Relaxed point defects in Cd3O10Mg7 (P4/mmm)

Each is one defect in a periodic cell, named by the atoms that it adds and removes. Nearby atoms may have rearranged, and its site needn't be the most stable one. Unless it was free, the lattice is the bulk crystal's, which may come from another functional.

One Mg vacancy (Cd24Mg55O80, charge -2), loosely relaxed in r2SCAN:
159
Lattice="6.2311 6.2311 0 -6.2311 6.2311 0 0 0 21.9707" pbc="T T T"
Cd 0.001 6.231 0.044
Cd -3.114 3.115 0.102
Cd 0.001 3.089 0.136
Cd -3.14 6.23 0.132
Cd 3.143 6.23 0.137
Cd -3.115 9.346 0.103
Cd 0.001 9.371 0.133
O 0 0 2.048
O -3.114 3.115 2.482
O 3.116 3.115 2.483
O 0.001 3.111 2.634
Cd -1.564 4.667 2.593
Cd 1.565 4.666 2.594
O -3.12 6.231 2.631
O 0.001 6.231 2.603
O 3.121 6.231 2.628
Cd -1.564 7.795 2.593
Cd 1.565 7.795 2.594
O 0.001 9.351 2.635
Cd -1.508 1.509 2.674
Cd -4.721 4.722 2.67
Cd 4.723 4.722 2.673
Cd -4.721 7.74 2.672
O -1.697 1.696 4.888
Mg -3.115 3.116 4.91
Mg 0.001 3.063 4.876
O -4.534 4.536 4.887
O 4.534 4.536 4.888
O -1.532 4.697 4.899
O 1.535 4.697 4.899
Mg -3.168 6.231 4.875
Mg 0.001 6.231 4.883
Mg 3.169 6.231 4.877
O -1.532 7.765 4.899
O 1.535 7.765 4.899
O -4.533 7.926 4.888
Mg -3.115 9.346 4.91
Mg 0 9.399 4.875
Mg -1.494 1.495 6.886
O -3.115 3.116 6.949
O 0.001 3.1 6.916
O 3.116 3.115 6.949
Mg -4.735 4.736 6.885
Mg -1.572 4.658 6.922
Mg 1.574 4.658 6.923
Mg 4.737 4.736 6.886
O -3.13 6.231 6.916
O 0.001 6.231 6.931
O 3.132 6.231 6.917
Mg -4.735 7.725 6.885
Mg -1.572 7.805 6.922
Mg 1.574 7.804 6.923
O 0.001 9.362 6.916
O 0.001 0 7.033
Mg -3.114 3.115 8.943
Mg 0.001 3.101 8.944
Mg 3.116 3.116 8.943
Mg -3.129 6.231 8.944
Mg 0.001 6.231 8.944
Mg 3.131 6.231 8.944
Mg 0.001 9.361 8.943
O -1.562 1.563 8.971
O -4.667 4.668 8.971
O -1.553 4.676 8.962
O 1.555 4.677 8.962
O 4.669 4.668 8.971
Mg -6.23 6.23 8.991
O -4.667 7.794 8.97
O -1.554 7.786 8.962
O 1.556 7.786 8.962
O 0.001 0 11.01
Mg -1.562 1.564 10.989
O -3.115 3.116 10.994
O 0.001 3.118 10.992
O 3.116 3.116 10.994
Mg -4.666 4.667 10.989
Mg -1.555 4.675 10.985
Mg 1.558 4.675 10.985
O -3.112 6.231 10.992
O 0.001 6.231 10.992
O 3.114 6.231 10.992
Mg -4.666 7.795 10.988
Mg -1.555 7.787 10.985
Mg 1.558 7.788 10.986
O 0.001 9.344 10.992
Mg -1.562 10.898 10.989
O -1.558 1.56 13.019
Mg -3.114 3.115 13.029
Mg 0.001 3.118 13.027
O -4.67 4.671 13.019
O -1.556 4.674 13.019
O 1.558 4.674 13.019
Mg -6.23 6.231 13.031
Mg -3.112 6.231 13.028
Mg 0.001 6.231 13.027
Mg 3.114 6.231 13.028
O -4.67 7.791 13.019
O -1.556 7.788 13.019
O 1.558 7.788 13.019
Mg -3.114 9.347 13.029
Mg 0.001 9.344 13.028
O -1.558 10.902 13.019
O -6.23 6.231 15.049
Mg -1.556 1.557 15.058
O -3.114 3.115 15.051
O 0.001 3.118 15.05
Mg -4.672 4.674 15.058
Mg -1.553 4.677 15.062
Mg 1.556 4.676 15.063
O -3.112 6.231 15.051
O 0.001 6.231 15.052
O 3.115 6.231 15.05
Mg -4.672 7.788 15.058
Mg -1.553 7.785 15.062
Mg 1.556 7.785 15.063
O -3.114 9.346 15.051
O 0.002 9.344 15.051
Mg -1.556 10.904 15.058
O -1.553 1.554 17.058
Mg -3.114 3.116 17.123
Mg 0.002 3.129 17.13
O -4.676 4.677 17.058
O -1.553 4.677 17.067
O 1.555 4.677 17.067
Mg -6.229 6.231 17.122
Mg -3.101 6.231 17.131
Mg 0.001 6.231 17.144
Mg 3.104 6.231 17.131
O -4.676 7.784 17.058
O -1.553 7.784 17.067
O 1.555 7.785 17.067
Mg -3.114 9.346 17.122
Mg 0.002 9.333 17.131
O -1.552 10.908 17.058
O -3.115 3.115 19.208
O 0.001 3.126 19.242
O -3.104 6.231 19.247
O 3.106 6.23 19.244
O -3.114 9.346 19.208
O 0.001 9.335 19.244
O -6.23 6.23 19.26
O 0.001 6.23 19.289
Cd -1.566 1.567 19.431
Cd 1.568 1.567 19.431
Cd -4.663 4.663 19.432
Cd -1.566 10.894 19.431
Cd -1.562 4.667 19.487
Cd 1.564 4.667 19.488
Cd -1.562 7.794 19.487
Cd 1.564 7.793 19.487
Cd 0.001 0 21.789
O -1.579 1.58 21.809
O 1.581 1.58 21.812
O -4.65 4.65 21.814
O -1.578 10.881 21.811
O -1.549 4.68 21.957
O 1.551 4.68 21.954
O -1.549 7.781 21.956
O 1.552 7.78 21.955

One Cd vacancy (Cd23Mg56O80, charge -2), relaxed in r2SCAN:
159
Lattice="6.2311 6.2311 0 -6.2311 6.2311 0 0 0 21.9707" pbc="T T T"
O -1.59 1.593 -0.002
O 1.59 1.594 -0.001
Cd 0.001 3.048 -0.001
Cd -3.115 3.117 0
Cd 3.117 3.116 -0.002
O -1.543 4.691 -0.002
Cd -3.19 6.231 -0.002
Cd -0.001 6.23 0.002
O -1.543 7.771 -0.001
O 1.544 7.771 -0.002
O -1.589 10.869 -0.001
O 1.59 10.869 -0.001
Cd -1.527 1.529 2.419
Cd 1.528 1.529 2.42
Cd -4.703 4.703 2.419
Cd 4.704 4.703 2.418
Cd -1.562 4.669 2.497
Cd 1.563 4.669 2.497
Cd -1.562 7.794 2.497
Cd 1.563 7.794 2.497
O -3.115 3.116 2.685
O 0 3.117 2.678
O 3.116 3.116 2.686
O -3.115 6.231 2.681
O 0.001 6.231 2.686
O 3.116 6.232 2.681
O 0.001 9.345 2.679
O 0 0 2.85
Mg 0 0 4.847
Mg -3.115 3.115 4.808
Mg 0 3.097 4.814
Mg 3.116 3.116 4.808
Mg -3.134 6.231 4.814
Mg 0.001 6.231 4.82
Mg 3.135 6.231 4.814
Mg 0.001 9.365 4.814
O -1.569 1.57 4.895
O 1.57 1.57 4.895
O -4.661 4.661 4.895
O -1.554 4.677 4.888
O 1.555 4.677 4.889
O 4.662 4.662 4.895
O -1.554 7.786 4.889
O 1.555 7.786 4.889
O 0.001 0 6.916
Mg -1.563 1.564 6.897
Mg 1.564 1.564 6.897
O -3.115 3.116 6.914
O 0 3.117 6.911
O 3.116 3.116 6.914
Mg -4.667 4.667 6.897
Mg -1.558 4.673 6.893
Mg 1.558 4.674 6.893
Mg 4.668 4.668 6.897
O -3.114 6.231 6.911
O 0 6.231 6.911
O 3.115 6.231 6.911
Mg -1.558 7.789 6.893
Mg 1.558 7.789 6.893
O 0.001 9.345 6.911
Mg 0 0 8.935
Mg -3.115 3.116 8.936
Mg 0.001 3.117 8.935
Mg 3.116 3.116 8.936
Mg -3.114 6.231 8.934
Mg 0 6.231 8.934
Mg 3.115 6.231 8.935
Mg 0 9.346 8.934
O -1.558 1.558 8.953
O 1.559 1.558 8.953
O -4.673 4.673 8.953
O -1.557 4.674 8.952
O 1.558 4.674 8.952
O 4.673 4.673 8.953
O -1.557 7.789 8.952
O 1.558 7.788 8.952
O 0 0 10.985
Mg -1.558 1.558 10.984
Mg 1.558 1.558 10.985
O -3.115 3.116 10.984
O 0 3.116 10.985
O 3.116 3.115 10.984
Mg -4.673 4.673 10.985
Mg -1.557 4.674 10.985
Mg 1.558 4.674 10.985
Mg 4.674 4.673 10.985
O -3.115 6.231 10.985
O 0 6.231 10.985
O 3.115 6.231 10.985
Mg -1.557 7.788 10.985
Mg 1.558 7.788 10.985
O 0 9.346 10.984
Mg 0 0 13.034
O -1.558 1.558 13.016
O 1.558 1.558 13.016
Mg -3.115 3.116 13.033
Mg 0 3.116 13.035
Mg 3.116 3.115 13.033
O -4.673 4.673 13.016
O -1.557 4.674 13.017
O 1.558 4.674 13.017
O 4.673 4.673 13.016
Mg -3.115 6.231 13.035
Mg 0 6.231 13.035
Mg 3.115 6.231 13.035
O -1.557 7.788 13.017
O 1.558 7.788 13.017
Mg 0 9.346 13.035
O 0 0 15.053
Mg -1.563 1.564 15.072
Mg 1.564 1.564 15.072
O -3.115 3.115 15.055
O 0 3.117 15.058
O 3.116 3.115 15.055
Mg -4.667 4.667 15.072
Mg -1.558 4.673 15.076
Mg 1.558 4.673 15.076
Mg 4.668 4.667 15.073
O -3.114 6.231 15.057
O 0 6.231 15.058
O 3.115 6.231 15.057
Mg -1.558 7.789 15.076
Mg 1.558 7.789 15.076
O 0 9.345 15.057
Mg 0.001 0 17.121
O -1.569 1.57 17.073
O 1.57 1.57 17.073
O -4.661 4.661 17.073
O -1.554 4.677 17.08
O 1.555 4.676 17.08
O 4.662 4.661 17.074
Mg 0 6.231 17.149
O -1.554 7.786 17.08
O 1.555 7.786 17.08
Mg -3.115 3.116 17.16
Mg 0 3.097 17.155
Mg 3.116 3.115 17.16
Mg -3.134 6.231 17.154
Mg 3.135 6.231 17.154
Mg 0.001 9.365 17.155
O 0 0 19.118
O -3.115 3.115 19.281
O 0 3.117 19.29
O 3.116 3.115 19.283
O -3.115 6.231 19.289
O 0.001 6.231 19.28
O 3.116 6.231 19.288
O 0 9.345 19.29
Cd -1.527 1.528 19.549
Cd 1.528 1.528 19.549
Cd -4.703 4.702 19.549
Cd -1.562 4.669 19.473
Cd 1.563 4.668 19.472
Cd -1.562 7.793 19.472
Cd 1.563 7.793 19.472
Cd -1.527 10.933 19.548
O 1.544 4.692 21.968
Cd 3.192 6.231 21.967
Cd 0 9.416 21.968

One interstitial O atom (Cd24Mg56O81, charge -2), loosely relaxed in r2SCAN:
161
Lattice="6.2311 6.2311 0 -6.2311 6.2311 0 0 0 21.9707" pbc="T T T"
O -1.558 1.56 0.008
O -1.56 4.671 0.007
O -1.559 7.791 0.005
O -1.557 10.901 0.006
O 1.557 4.714 0.078
O 1.558 7.747 0.078
Cd -3.135 3.14 0.168
Cd 0.018 3.092 0.169
Cd -3.135 9.322 0.171
Cd 0.019 9.37 0.169
O -4.672 6.23 1.152
Cd -1.583 4.703 2.549
Cd 4.698 4.704 2.549
Cd -1.584 7.759 2.55
Cd 4.698 7.76 2.549
Cd 1.557 4.679 2.571
Cd 1.557 7.784 2.571
O 0 3.119 2.668
O 3.115 3.119 2.667
Cd -4.673 4.763 2.671
Cd -4.673 7.699 2.67
O 0 9.344 2.668
O 3.115 9.343 2.668
O 0.01 6.232 2.751
O 3.105 6.231 2.751
O -2.984 6.232 3.109
O 6.098 6.231 3.108
Mg -3.103 3.116 4.891
Mg -0.013 3.114 4.89
O 1.558 4.67 4.94
Mg -0.012 6.231 4.877
Mg 3.127 6.231 4.878
O 1.557 7.793 4.94
Mg -3.103 9.346 4.891
Mg -0.013 9.348 4.891
O -1.6 1.6 4.986
O 1.557 1.609 5.004
O -1.516 4.631 4.986
O 4.631 4.631 4.985
Mg -3.087 6.231 5.001
Mg 6.201 6.231 5.001
O -1.516 7.831 4.986
O 1.557 10.854 5.004
Mg 1.558 4.676 6.94
Mg 1.558 7.786 6.94
Mg 1.557 1.591 6.975
O 0.004 3.118 6.979
O 3.111 3.118 6.979
Mg -1.536 4.656 6.964
Mg 4.651 4.656 6.964
O -3.107 6.232 6.992
O 0.008 6.231 6.962
O 3.107 6.231 6.962
O 6.222 6.231 6.993
Mg -1.536 7.807 6.964
Mg 4.651 7.806 6.964
O 0.004 9.345 6.979
O 3.111 9.345 6.979
Mg 1.558 10.872 6.975
O 1.558 1.559 8.995
Mg 0.002 3.119 8.977
Mg 3.113 3.119 8.977
O -4.673 4.672 8.996
O -1.553 4.673 8.991
O 1.558 4.677 8.986
O 4.668 4.673 8.991
Mg -3.111 6.231 8.98
Mg 0.007 6.231 8.969
Mg 3.108 6.231 8.969
Mg 6.226 6.231 8.98
O -1.553 7.79 8.991
O 1.558 7.786 8.986
O 4.668 7.79 8.991
Mg 0.002 9.344 8.977
Mg 3.113 9.344 8.977
Mg 1.558 1.56 10.997
O 0 3.117 10.996
O 3.115 3.117 10.996
Mg -1.555 4.673 10.995
Mg 1.558 4.676 10.996
Mg 4.67 4.673 10.996
O -3.113 6.231 10.996
O 0.002 6.231 10.995
O 3.114 6.231 10.995
O 6.229 6.231 10.997
Mg -1.555 7.789 10.996
Mg 1.558 7.787 10.996
Mg 4.67 7.789 10.995
O 0 9.346 10.996
O 3.115 9.346 10.996
Mg 1.558 10.902 10.997
O 1.558 1.561 12.997
Mg -0.001 3.121 13.019
Mg 3.116 3.121 13.019
O -1.556 4.673 12.999
O 1.558 4.675 13.003
O 4.672 4.673 12.999
Mg -3.111 6.231 13.012
Mg 0.004 6.231 13.019
Mg 3.111 6.231 13.019
Mg 6.226 6.231 13.013
O -1.556 7.789 12.999
O 1.558 7.787 13.003
O 4.671 7.789 12.999
Mg -0.001 9.342 13.019
Mg 3.116 9.342 13.019
O 1.558 10.902 12.997
Mg 1.557 1.557 15.016
O -0.002 3.123 15.016
O 3.117 3.123 15.017
Mg -4.673 4.674 15.015
Mg -1.552 4.685 15.028
Mg 1.558 4.693 15.043
Mg 4.667 4.686 15.028
O -3.11 6.231 15.002
O 0.005 6.231 15.019
O 3.11 6.231 15.019
O 6.225 6.231 15.002
Mg -1.551 7.776 15.028
Mg 1.558 7.769 15.044
Mg 4.667 7.776 15.028
O -0.002 9.339 15.016
O 3.117 9.338 15.016
O -4.673 4.69 16.969
O -1.554 4.697 17.008
O 1.558 4.697 17.036
O 4.67 4.697 17.008
O -4.674 7.772 16.97
O -1.554 7.764 17.008
O 1.558 7.764 17.036
O 4.67 7.765 17.008
Mg -0.02 3.156 17.065
Mg 3.136 3.157 17.066
Mg -3.072 6.231 17.062
Mg 0.021 6.231 17.133
Mg 3.095 6.23 17.133
Mg 6.186 6.231 17.062
Mg -0.021 9.306 17.065
Mg 3.136 9.305 17.065
O -0.033 3.159 19.084
O 3.149 3.16 19.084
O -0.034 9.301 19.084
O 3.149 9.301 19.085
Cd 1.557 1.599 19.201
O -3.083 6.231 19.194
O 6.198 6.231 19.194
Cd 1.557 10.863 19.198
O 0.012 6.231 19.33
O 3.103 6.231 19.329
Cd -1.543 1.583 19.435
Cd -1.572 4.647 19.434
Cd -1.572 7.814 19.435
Cd -1.544 10.878 19.436
Cd 1.558 4.624 19.519
Cd 1.558 7.836 19.518
O 1.557 1.853 21.319
O 1.556 10.608 21.319
Cd -6.146 6.231 21.627
Cd -3.201 6.231 21.626
Cd -0.026 6.231 21.951
Cd 3.14 6.231 21.951

One interstitial O atom (Cd24Mg56O81, charge -1, atomic moments summing to 0.9 μB), loosely relaxed in r2SCAN:
161
Lattice="6.2311 6.2311 0 -6.2311 6.2311 0 0 0 21.9707" pbc="T T T"
O -1.554 1.558 0.031
O -1.564 4.677 0.032
O -1.561 7.789 0.03
O -1.552 10.908 0.031
Cd -3.133 3.139 0.137
Cd 0.016 3.097 0.135
O 1.558 4.695 0.077
O 1.558 7.772 0.079
Cd -3.132 9.328 0.135
Cd 0.017 9.371 0.138
O -4.671 6.212 1.189
Cd -1.57 4.696 2.545
Cd 4.685 4.696 2.545
Cd -1.571 7.765 2.545
Cd 4.686 7.765 2.545
O -3.117 3.118 2.642
O 0.004 3.109 2.639
Cd 1.557 4.683 2.563
Cd 1.557 7.777 2.564
O -3.12 9.34 2.639
O 0.001 9.349 2.641
Cd -4.674 4.717 2.717
O 0.001 6.23 2.744
O 3.114 6.23 2.744
Cd -4.674 7.733 2.705
O -3.017 6.231 3.057
O 6.132 6.231 3.056
Mg -3.101 3.106 4.9
Mg -0.014 3.123 4.898
O 1.558 4.665 4.927
Mg -0.005 6.231 4.878
Mg 3.121 6.231 4.878
O 1.557 7.797 4.927
Mg -0.016 9.337 4.9
Mg -3.102 9.354 4.898
O -1.588 1.593 4.963
O 1.558 1.605 4.989
O -1.528 4.637 4.962
Mg -3.084 6.231 4.987
Mg 6.198 6.231 4.986
O -1.528 7.824 4.963
O -1.588 10.869 4.962
O 1.557 10.856 4.994
Mg 1.558 4.676 6.941
O 0.007 6.231 6.947
O 3.109 6.231 6.947
Mg 1.558 7.786 6.941
Mg 1.558 1.586 6.973
O 0.002 3.119 6.968
O 3.113 3.119 6.968
Mg -1.539 4.659 6.96
Mg 4.654 4.659 6.96
O -3.108 6.231 6.977
O 6.223 6.231 6.976
Mg -1.539 7.803 6.961
Mg 4.655 7.803 6.961
O 0.002 9.343 6.969
O 3.113 9.343 6.969
Mg 1.557 10.876 6.975
O 1.557 1.56 8.988
Mg 0.001 3.119 8.978
Mg 3.114 3.119 8.978
O -1.553 4.673 8.982
O 1.558 4.677 8.977
O 4.668 4.673 8.982
Mg -3.111 6.231 8.977
Mg 0.006 6.231 8.967
Mg 3.109 6.231 8.967
Mg 6.226 6.231 8.977
O -1.553 7.789 8.983
O 1.558 7.785 8.977
O 4.668 7.789 8.982
Mg 0.001 9.343 8.978
Mg 3.114 9.343 8.978
O 1.558 10.902 8.989
Mg 1.557 1.56 10.997
O 0 3.117 10.997
O 3.115 3.117 10.997
Mg -1.555 4.673 10.995
Mg 1.558 4.676 10.994
Mg 4.67 4.673 10.995
O -3.113 6.231 10.995
O 0.002 6.231 10.993
O 3.113 6.231 10.993
O 6.228 6.231 10.995
Mg -1.555 7.789 10.995
Mg 1.558 7.786 10.994
Mg 4.67 7.789 10.995
O 0 9.345 10.998
O 3.115 9.345 10.998
Mg 1.557 10.902 10.997
O 1.558 1.561 13.005
Mg -0.001 3.121 13.021
Mg 3.116 3.12 13.021
O -1.556 4.673 13.005
O 1.558 4.675 13.008
O 4.671 4.673 13.005
Mg -3.111 6.231 13.013
Mg 0.004 6.231 13.018
Mg 3.111 6.231 13.018
Mg 6.226 6.231 13.013
O -1.556 7.789 13.005
O 1.558 7.787 13.008
O 4.671 7.79 13.005
Mg -0.001 9.342 13.021
Mg 3.116 9.342 13.021
O 1.558 10.901 13.005
Mg 1.558 1.559 15.019
O -0.002 3.124 15.032
O 3.117 3.124 15.032
Mg -4.673 4.673 15.019
Mg -1.553 4.682 15.03
Mg 1.558 4.688 15.041
Mg 4.668 4.682 15.03
O -3.108 6.231 15.013
O 0.005 6.231 15.029
O 3.11 6.231 15.029
O 6.224 6.231 15.014
Mg -1.553 7.78 15.03
Mg 1.558 7.774 15.042
Mg 4.668 7.78 15.03
O -0.002 9.339 15.032
O 3.117 9.339 15.032
O -4.673 4.686 16.986
O -1.551 4.693 17.026
O 4.666 4.694 17.026
O -4.673 7.776 16.986
O -1.55 7.769 17.025
O 4.666 7.769 17.026
Mg -0.019 3.149 17.076
Mg 3.134 3.15 17.076
O 1.558 4.698 17.052
Mg -3.074 6.232 17.059
Mg 0.015 6.231 17.112
Mg 3.1 6.231 17.113
Mg 6.189 6.232 17.059
O 1.558 7.765 17.052
Mg -0.019 9.313 17.076
Mg 3.134 9.313 17.076
O -0.027 3.151 19.133
O 3.142 3.151 19.133
O -0.026 9.312 19.134
O 3.141 9.312 19.135
Cd 1.558 1.59 19.213
O -3.081 6.231 19.208
O 6.197 6.231 19.208
Cd 1.558 10.873 19.21
Cd -1.548 1.58 19.418
Cd -1.567 4.651 19.418
O 0.009 6.231 19.364
O 3.106 6.231 19.364
Cd -1.567 7.811 19.417
Cd -1.548 10.883 19.419
Cd 1.558 4.635 19.479
Cd 1.558 7.826 19.479
O 1.557 1.75 21.379
O 1.557 10.719 21.375
Cd -6.189 6.236 21.63
Cd -3.157 6.235 21.627
Cd -0.012 6.233 21.913
Cd 3.128 6.233 21.913

One interstitial Mg atom (Cd24Mg57O80, charge +2), loosely relaxed in r2SCAN:
161
Lattice="6.2311 6.2311 0 -6.2311 6.2311 0 0 0 21.9707" pbc="T T T"
O -1.519 1.576 0.067
O -1.596 4.652 0.095
Cd 0.006 6.232 0.104
Cd 3.111 6.231 0.094
O -1.597 7.81 0.098
O -1.52 10.884 0.069
O 1.561 4.616 0.211
O 1.561 7.846 0.212
Cd 1.574 1.891 1.9
Cd 1.573 10.57 1.898
O -6.064 6.231 2.297
O -3.273 6.231 2.346
Cd -1.519 1.557 2.533
Cd -1.587 4.669 2.542
Cd -1.586 7.793 2.543
Cd -1.518 10.905 2.534
Cd 1.561 4.697 2.608
Cd 1.561 7.765 2.609
O -0.044 6.23 2.704
O 3.169 6.231 2.693
O -3.11 3.124 2.809
O 0.007 3.097 2.802
O -3.109 9.338 2.811
O 0.007 9.366 2.804
Mg -4.691 6.229 3.629
Mg -3.115 3.122 4.873
Mg 0.01 3.098 4.873
O -1.547 4.695 4.942
O 1.561 4.676 4.931
O 4.667 4.702 4.944
O -4.679 4.79 4.904
Mg 0.047 6.23 4.897
Mg 3.072 6.231 4.898
O -4.691 7.669 4.903
O -1.549 7.765 4.942
O 1.559 7.784 4.931
O 4.662 7.763 4.944
Mg -3.114 9.34 4.874
Mg 0.01 9.365 4.872
Mg -2.82 6.228 5.164
Mg 5.931 6.236 5.188
O -3.12 3.135 6.925
O 0.004 3.096 6.927
O 0.003 6.231 6.945
O 3.114 6.231 6.946
O -3.12 9.327 6.924
O 0.004 9.366 6.926
Mg -1.503 4.634 7.001
Mg 4.618 4.63 7.005
Mg -4.672 4.684 6.979
Mg 1.557 4.672 6.959
O -3.095 6.231 7.036
O 6.211 6.231 7.049
Mg -4.673 7.778 6.979
Mg -1.505 7.827 7
Mg 1.556 7.791 6.959
Mg 4.616 7.834 7.006
O 1.559 1.565 8.993
Mg -3.128 3.129 8.994
Mg 0.011 3.105 8.993
Mg 3.103 3.103 8.993
O -1.54 4.66 8.992
O 1.557 4.667 8.971
O 4.653 4.657 8.994
Mg -3.105 6.231 9.018
Mg 0.009 6.231 8.988
Mg 3.105 6.231 8.988
Mg 6.221 6.231 9.022
O -1.541 7.803 8.992
O 1.557 7.796 8.972
O 4.654 7.805 8.994
Mg 0.01 9.358 8.993
O 1.559 10.897 8.993
Mg 1.558 1.561 11.015
O -3.12 3.119 11.012
O 0.002 3.114 11.011
O 3.111 3.113 11.012
Mg -1.55 4.668 11.009
Mg 1.557 4.671 11.001
Mg 4.663 4.666 11.01
O -3.111 6.231 11.017
O 0.004 6.232 11.003
O 3.109 6.232 11.004
O 6.225 6.231 11.017
Mg -1.551 7.795 11.009
Mg 1.557 7.792 11.001
Mg 4.663 7.796 11.01
O 0.002 9.349 11.012
Mg 1.557 10.902 11.016
O -1.559 1.561 13.031
O 1.557 1.558 13.038
Mg 0 3.116 13.024
Mg 3.114 3.116 13.025
O -4.674 4.673 13.038
O -1.557 4.671 13.031
O 1.557 4.67 13.026
O 4.671 4.671 13.031
Mg -3.113 6.231 13.026
Mg 0.002 6.232 13.01
Mg 3.112 6.232 13.012
Mg 6.227 6.231 13.026
O -1.558 7.792 13.031
O 1.557 7.793 13.026
Mg 0 9.347 13.025
Mg 3.114 9.347 13.025
Mg -1.557 1.559 15.027
Mg 1.557 1.559 15.034
Mg -1.559 4.672 15.026
Mg 1.558 4.672 15.021
Mg 4.674 4.673 15.026
O 0.005 6.231 15.034
O 3.109 6.231 15.039
Mg -1.559 7.791 15.026
Mg 1.558 7.791 15.022
Mg 1.557 10.903 15.033
O -0.001 3.122 15.072
O 3.116 3.122 15.073
O -3.109 6.231 15.067
O 6.224 6.231 15.068
O -0.001 9.341 15.072
O 3.116 9.341 15.073
Mg 0 6.231 17.005
Mg 3.115 6.231 17.016
O 1.559 1.574 17.056
Mg -0.006 3.125 17.082
Mg 3.121 3.125 17.083
O -1.529 4.692 17.072
O 1.555 4.719 17.087
O 4.647 4.689 17.072
Mg -3.106 6.231 17.073
Mg 6.221 6.231 17.074
O 1.555 7.744 17.087
O -1.529 7.77 17.073
O 4.647 7.773 17.073
Mg -0.006 9.338 17.082
Mg 3.122 9.337 17.083
O 1.558 10.888 17.056
O -0.009 3.135 19.284
O 3.125 3.134 19.277
Cd -4.674 4.677 19.315
O -3.103 6.231 19.264
O 6.221 6.231 19.257
Cd -4.674 7.785 19.315
O -0.009 9.327 19.284
O 3.125 9.328 19.277
Cd -1.555 4.696 19.358
Cd 1.556 4.702 19.369
Cd 4.673 4.695 19.362
Cd -1.555 7.766 19.358
Cd 1.556 7.76 19.368
Cd 4.674 7.767 19.362
O 3.111 6.231 19.642
O 0.002 6.231 19.676
O 1.562 1.587 21.672
Cd -0.032 3.175 21.679
Cd 3.151 3.174 21.665
Cd -0.032 9.285 21.678
Cd 3.152 9.286 21.666
O 1.562 10.875 21.671
Cd -3.094 6.231 21.814
Cd 6.219 6.231 21.813
